Relaxed structures: P63/mmc V2AlC(0001) on P2/c LuTaO4(010)

11 cells of V2AlC(0001) on 3 of LuTaO4(010), with [1-100] along [100]; the film is strained by +2.5% and −4.0% in the plane and +0.5% along its normal. The learned potential PET-MAD placed the film on the substrate, for up to three pairs of terminations. DFT then relaxed up to 6 Å on each side of the interface, with the rest of the substrate held and the rest of the film rigid, and the same atoms of each slab alone.

The interface (22 Al, 22 C, 24 Lu, 96 O, 24 Ta and 44 V atoms), relaxed in r2SCAN+rVV10:
232
Lattice="5.0207 0 0 1.5845 15.4834 0 0 0 48" pbc="T T F"
O 3.636 0.193 7.346
O 1.648 2.394 7.346
O 4.164 5.354 7.346
O 2.176 7.555 7.346
O 4.692 10.515 7.346
O 2.704 12.716 7.346
Lu 5.413 3.873 8.308
Lu 5.941 9.034 8.308
Lu 6.469 14.195 8.308
Ta 2.639 1.291 8.433
Ta 3.167 6.453 8.433
Ta 3.695 11.614 8.433
O 1.308 0.048 9.195
O 3.975 2.532 9.197
O 1.836 5.209 9.195
O 4.503 7.693 9.197
O 2.364 10.37 9.195
O 5.031 12.854 9.197
O 1.597 2.609 10.01
O 4.214 5.131 10.011
O 2.125 7.77 10.01
O 4.742 10.292 10.011
O 2.653 12.931 10.01
O 5.27 15.454 10.011
Ta 2.906 3.87 10.701
Ta 3.434 9.031 10.701
Ta 3.962 14.192 10.701
Lu 0.132 1.291 11.061
Lu 5.681 6.452 11.061
Lu 6.209 11.614 11.061
O 4.074 3.035 11.882
O 1.737 4.706 11.88
O 4.602 8.196 11.882
O 2.266 9.867 11.88
O 5.13 13.357 11.882
O 2.794 15.028 11.88
O 3.833 0.47 12.769
O 1.452 2.11 12.769
O 4.361 5.632 12.769
O 1.98 7.271 12.769
O 4.889 10.793 12.769
O 2.508 12.432 12.769
Lu 0.396 3.871 13.58
Lu 0.924 9.032 13.58
Lu 1.452 14.193 13.58
Ta 2.642 1.29 13.958
Ta 3.171 6.451 13.958
Ta 3.699 11.613 13.958
O 1.331 -0.001 14.669
O 3.954 2.581 14.669
O 1.859 5.16 14.669
O 4.482 7.742 14.669
O 2.388 10.322 14.669
O 5.01 12.904 14.669
O 3.689 0.001 15.386
O 1.595 2.58 15.386
O 4.218 5.162 15.386
O 2.123 7.741 15.386
O 4.746 10.323 15.386
O 2.652 12.902 15.386
Ta 2.907 3.871 16.097
Ta 3.435 9.032 16.097
Ta 3.963 14.193 16.097
Lu 0.132 1.29 16.475
Lu 0.66 6.451 16.475
Lu 1.188 11.613 16.475
O 4.097 3.051 17.286
O 1.716 4.691 17.286
O 4.625 8.212 17.286
O 2.244 9.852 17.286
O 5.154 13.373 17.286
O 2.772 15.013 17.286
O 3.833 0.47 18.142
O 1.452 2.11 18.142
O 4.361 5.632 18.142
O 1.98 7.271 18.142
O 4.889 10.793 18.142
O 2.508 12.432 18.142
Lu 0.396 3.871 18.953
Lu 0.924 9.032 18.953
Lu 1.452 14.193 18.953
Ta 2.642 1.29 19.331
Ta 3.171 6.451 19.331
Ta 3.699 11.613 19.331
O 1.331 -0.001 20.042
O 3.954 2.581 20.042
O 1.859 5.16 20.042
O 4.482 7.742 20.042
O 2.388 10.322 20.042
O 5.01 12.904 20.042
O 3.689 0.001 20.759
O 1.595 2.58 20.759
O 4.218 5.162 20.759
O 2.123 7.741 20.759
O 4.746 10.323 20.759
O 2.652 12.902 20.759
Ta 2.907 3.871 21.47
Ta 3.435 9.032 21.47
Ta 3.963 14.193 21.47
Lu 0.132 1.29 21.848
Lu 0.66 6.451 21.848
Lu 1.188 11.613 21.848
O 4.097 3.051 22.659
O 1.716 4.691 22.659
O 4.625 8.212 22.659
O 2.244 9.852 22.659
O 5.154 13.373 22.659
O 2.772 15.013 22.659
O 3.837 0.493 23.488
O 1.448 2.097 23.492
O 4.37 5.627 23.496
O 1.972 7.246 23.517
O 4.902 10.814 23.502
O 2.501 12.432 23.482
Lu 0.404 3.876 24.332
Lu 5.944 9.028 24.332
Lu 6.471 14.192 24.314
Ta 2.645 1.3 24.676
Ta 3.187 6.441 24.695
Ta 3.686 11.617 24.678
O 1.887 5.133 25.442
O 4.511 7.692 25.392
O 2.368 10.367 25.404
O 4.99 12.923 25.422
O 1.34 0.046 25.462
O 3.956 2.536 25.479
O 1.546 2.637 26.039
O 5.331 15.414 26.013
O 4.234 5.1 26.092
O 2.144 7.783 26.091
O 4.736 10.278 26.062
O 2.641 12.959 26.058
Ta 2.929 3.77 26.926
Lu 0.683 6.426 26.876
Lu 6.192 11.634 26.861
Ta 3.959 14.281 26.876
Lu 5.151 1.282 26.965
Ta 3.431 9.053 26.972
O 4.834 8.064 27.904
O 1.951 9.953 27.925
O 2.352 14.733 28.01
O 4.538 3.296 28.101
O 4.919 13.067 28.105
O 1.911 4.997 28.159
V 1.188 3.402 29.415
V 5.909 9.003 29.393
V 5.609 14.6 29.43
V 1.419 0.47 29.509
V 3.843 1.994 29.544
V 3.623 4.723 29.486
V 3.63 7.622 29.524
V 3.231 10.421 29.494
V 3.161 13.252 29.514
V 5.651 11.929 29.626
V 1.188 6.098 29.652
C 3.079 0.523 30.595
C 0.485 1.92 30.611
C 2.903 3.358 30.649
C 2.583 8.982 30.603
C 4.959 10.394 30.58
C 2.35 11.835 30.636
C 5.346 4.735 30.671
C 2.808 6.187 30.69
C 5.241 7.562 30.659
C 4.8 13.254 30.734
C 2.229 14.613 30.69
V 2.139 1.941 31.731
V 4.72 0.533 31.763
V 4.596 3.324 31.787
V 2.002 4.737 31.801
V 4.427 6.146 31.776
V 1.842 7.592 31.779
V 4.261 8.977 31.754
V 1.628 10.361 31.759
V 4.03 11.756 31.789
V 1.475 13.205 31.815
V 3.896 14.627 31.798
Al 1.379 0.478 33.937
Al 3.805 1.886 33.937
Al 1.21 3.294 33.937
Al 3.636 4.701 33.937
Al 1.042 6.109 33.937
Al 3.468 7.516 33.937
Al 5.894 8.924 33.937
Al 3.3 10.331 33.937
Al 5.726 11.739 33.937
Al 3.131 13.147 33.937
Al 5.558 14.554 33.937
V 4.736 0.504 36.093
V 2.141 1.912 36.093
V 4.567 3.32 36.093
V 1.973 4.727 36.093
V 4.399 6.135 36.093
V 1.804 7.542 36.093
V 4.231 8.95 36.093
V 1.636 10.357 36.093
V 4.062 11.765 36.093
V 1.468 13.173 36.093
V 3.894 14.58 36.093
C 3.067 0.514 37.236
C 0.473 1.921 37.236
C 2.899 3.329 37.236
C 5.325 4.737 37.236
C 2.731 6.144 37.236
C 5.157 7.552 37.236
C 2.562 8.959 37.236
C 4.988 10.367 37.236
C 2.394 11.775 37.236
C 4.82 13.182 37.236
C 2.226 14.59 37.236
V 1.4 0.523 38.364
V 3.827 1.931 38.364
V 1.232 3.339 38.364
V 3.658 4.746 38.364
V 1.064 6.154 38.364
V 3.49 7.561 38.364
V 5.916 8.969 38.364
V 3.321 10.377 38.364
V 5.748 11.784 38.364
V 3.153 13.192 38.364
V 5.579 14.599 38.364
Al 4.762 0.546 40.573
Al 2.167 1.954 40.573
Al 4.594 3.362 40.573
Al 1.999 4.769 40.573
Al 4.425 6.177 40.573
Al 1.831 7.584 40.573
Al 4.257 8.992 40.573
Al 1.662 10.4 40.573
Al 4.089 11.807 40.573
Al 1.494 13.215 40.573
Al 3.92 14.622 40.573

The strained slab of P63/mmc V2AlC(0001) alone (22 Al, 22 C and 44 V atoms), relaxed in r2SCAN+rVV10:
88
Lattice="5.0207 0 0 1.5845 15.4834 0 0 0 25.6" pbc="T T F"
V 1.46 0.586 7.286
V 3.886 1.994 7.286
V 1.29 3.401 7.286
V 3.717 4.809 7.286
V 1.123 6.216 7.286
V 3.549 7.623 7.286
V 0.954 9.032 7.286
V 3.381 10.438 7.287
V 5.808 11.847 7.286
V 3.212 13.255 7.286
V 5.638 14.662 7.286
C 3.124 0.562 8.349
C 0.53 1.969 8.349
C 2.955 3.377 8.348
C 5.382 4.785 8.349
C 2.787 6.192 8.349
C 5.213 7.6 8.348
C 2.619 9.007 8.349
C 5.045 10.415 8.349
C 2.451 11.823 8.349
C 4.877 13.23 8.349
C 2.282 14.638 8.349
V 4.792 0.545 9.508
V 2.198 1.953 9.508
V 4.623 3.36 9.508
V 2.029 4.768 9.508
V 4.455 6.175 9.508
V 1.861 7.583 9.508
V 4.287 8.99 9.508
V 1.692 10.398 9.508
V 4.119 11.806 9.508
V 1.524 13.213 9.508
V 3.95 14.621 9.508
Al 1.426 0.508 11.677
Al 3.853 1.915 11.677
Al 1.258 3.323 11.677
Al 3.684 4.731 11.677
Al 1.09 6.138 11.677
Al 3.516 7.546 11.677
Al 0.921 8.953 11.677
Al 3.348 10.361 11.677
Al 5.774 11.768 11.677
Al 3.179 13.176 11.677
Al 5.606 14.584 11.677
V 4.784 0.534 13.833
V 2.189 1.941 13.833
V 4.615 3.349 13.833
V 2.021 4.757 13.833
V 4.447 6.164 13.833
V 1.852 7.572 13.833
V 4.279 8.979 13.833
V 1.684 10.387 13.833
V 4.11 11.794 13.833
V 1.516 13.202 13.833
V 3.942 14.61 13.833
C 3.115 0.543 14.976
C 0.521 1.951 14.976
C 2.947 3.359 14.976
C 5.373 4.766 14.976
C 2.778 6.174 14.976
C 5.205 7.581 14.976
C 2.61 8.989 14.976
C 5.036 10.396 14.976
C 2.442 11.804 14.976
C 4.868 13.212 14.976
C 2.273 14.619 14.976
V 1.448 0.553 16.104
V 3.874 1.96 16.104
V 1.28 3.368 16.104
V 3.706 4.776 16.104
V 1.112 6.183 16.104
V 3.538 7.591 16.104
V 0.943 8.998 16.104
V 3.369 10.406 16.104
V 5.796 11.814 16.104
V 3.201 13.221 16.104
V 5.627 14.629 16.104
Al 4.81 0.576 18.313
Al 2.215 1.984 18.313
Al 4.641 3.391 18.313
Al 2.047 4.799 18.313
Al 4.473 6.206 18.313
Al 1.879 7.614 18.313
Al 4.305 9.021 18.313
Al 1.71 10.429 18.313
Al 4.136 11.836 18.313
Al 1.542 13.244 18.313
Al 3.968 14.652 18.313

The strained slab of P63/mmc V2AlC(0001) alone (22 Al, 22 C and 44 V atoms), relaxed in r2SCAN+rVV10:
88
Lattice="5.0207 0 0 1.5845 15.4834 0 0 0 25.6" pbc="T T F"
Al 3.483 0.735 7.347
Al 0.888 2.143 7.347
Al 3.315 3.55 7.347
Al 0.72 4.958 7.347
Al 3.146 6.366 7.347
Al 5.572 7.773 7.347
Al 2.978 9.181 7.347
Al 5.404 10.588 7.347
Al 2.809 11.996 7.347
Al 5.236 13.404 7.347
Al 2.641 14.811 7.347
V 1.818 0.767 9.499
V 4.245 2.175 9.5
V 1.65 3.582 9.5
V 4.076 4.99 9.499
V 1.482 6.397 9.5
V 3.908 7.805 9.499
V 1.313 9.212 9.499
V 3.74 10.62 9.499
V 6.166 12.028 9.5
V 3.571 13.435 9.5
V 5.997 14.843 9.499
C 0.156 0.786 10.636
C 2.583 2.194 10.636
C 5.009 3.602 10.636
C 2.414 5.009 10.636
C 4.84 6.417 10.636
C 2.246 7.824 10.636
C 4.672 9.232 10.636
C 2.078 10.639 10.636
C 4.504 12.047 10.636
C 1.909 13.455 10.636
C 4.335 14.862 10.636
V 3.514 0.804 11.773
V 0.919 2.211 11.773
V 3.346 3.619 11.773
V 0.751 5.027 11.773
V 3.177 6.434 11.773
V 5.604 7.842 11.773
V 3.009 9.249 11.773
V 5.435 10.657 11.773
V 2.841 12.064 11.773
V 5.267 13.472 11.773
V 2.672 14.88 11.773
Al 1.858 0.852 13.923
Al 4.285 2.26 13.923
Al 1.69 3.667 13.923
Al 4.116 5.075 13.923
Al 1.522 6.482 13.923
Al 3.948 7.89 13.923
Al 1.353 9.297 13.923
Al 3.78 10.705 13.923
Al 6.206 12.113 13.923
Al 3.611 13.52 13.923
Al 6.037 14.928 13.923
V 3.519 0.824 16.088
V 0.925 2.232 16.088
V 3.351 3.639 16.088
V 0.756 5.047 16.088
V 3.183 6.454 16.088
V 5.609 7.862 16.088
V 3.014 9.27 16.088
V 5.441 10.677 16.088
V 2.846 12.085 16.088
V 5.272 13.492 16.088
V 2.678 14.9 16.088
C 0.166 0.816 17.234
C 2.592 2.224 17.234
C 5.019 3.631 17.234
C 2.424 5.039 17.234
C 4.85 6.446 17.234
C 2.256 7.854 17.234
C 4.682 9.261 17.234
C 2.087 10.669 17.234
C 4.513 12.076 17.234
C 1.919 13.484 17.234
C 4.345 14.892 17.234
V 1.833 0.803 18.312
V 4.259 2.21 18.312
V 1.665 3.618 18.312
V 4.091 5.025 18.312
V 1.496 6.433 18.312
V 3.923 7.841 18.312
V 1.328 9.248 18.312
V 3.754 10.656 18.312
V 6.181 12.063 18.312
V 3.586 13.471 18.312
V 6.012 14.879 18.312
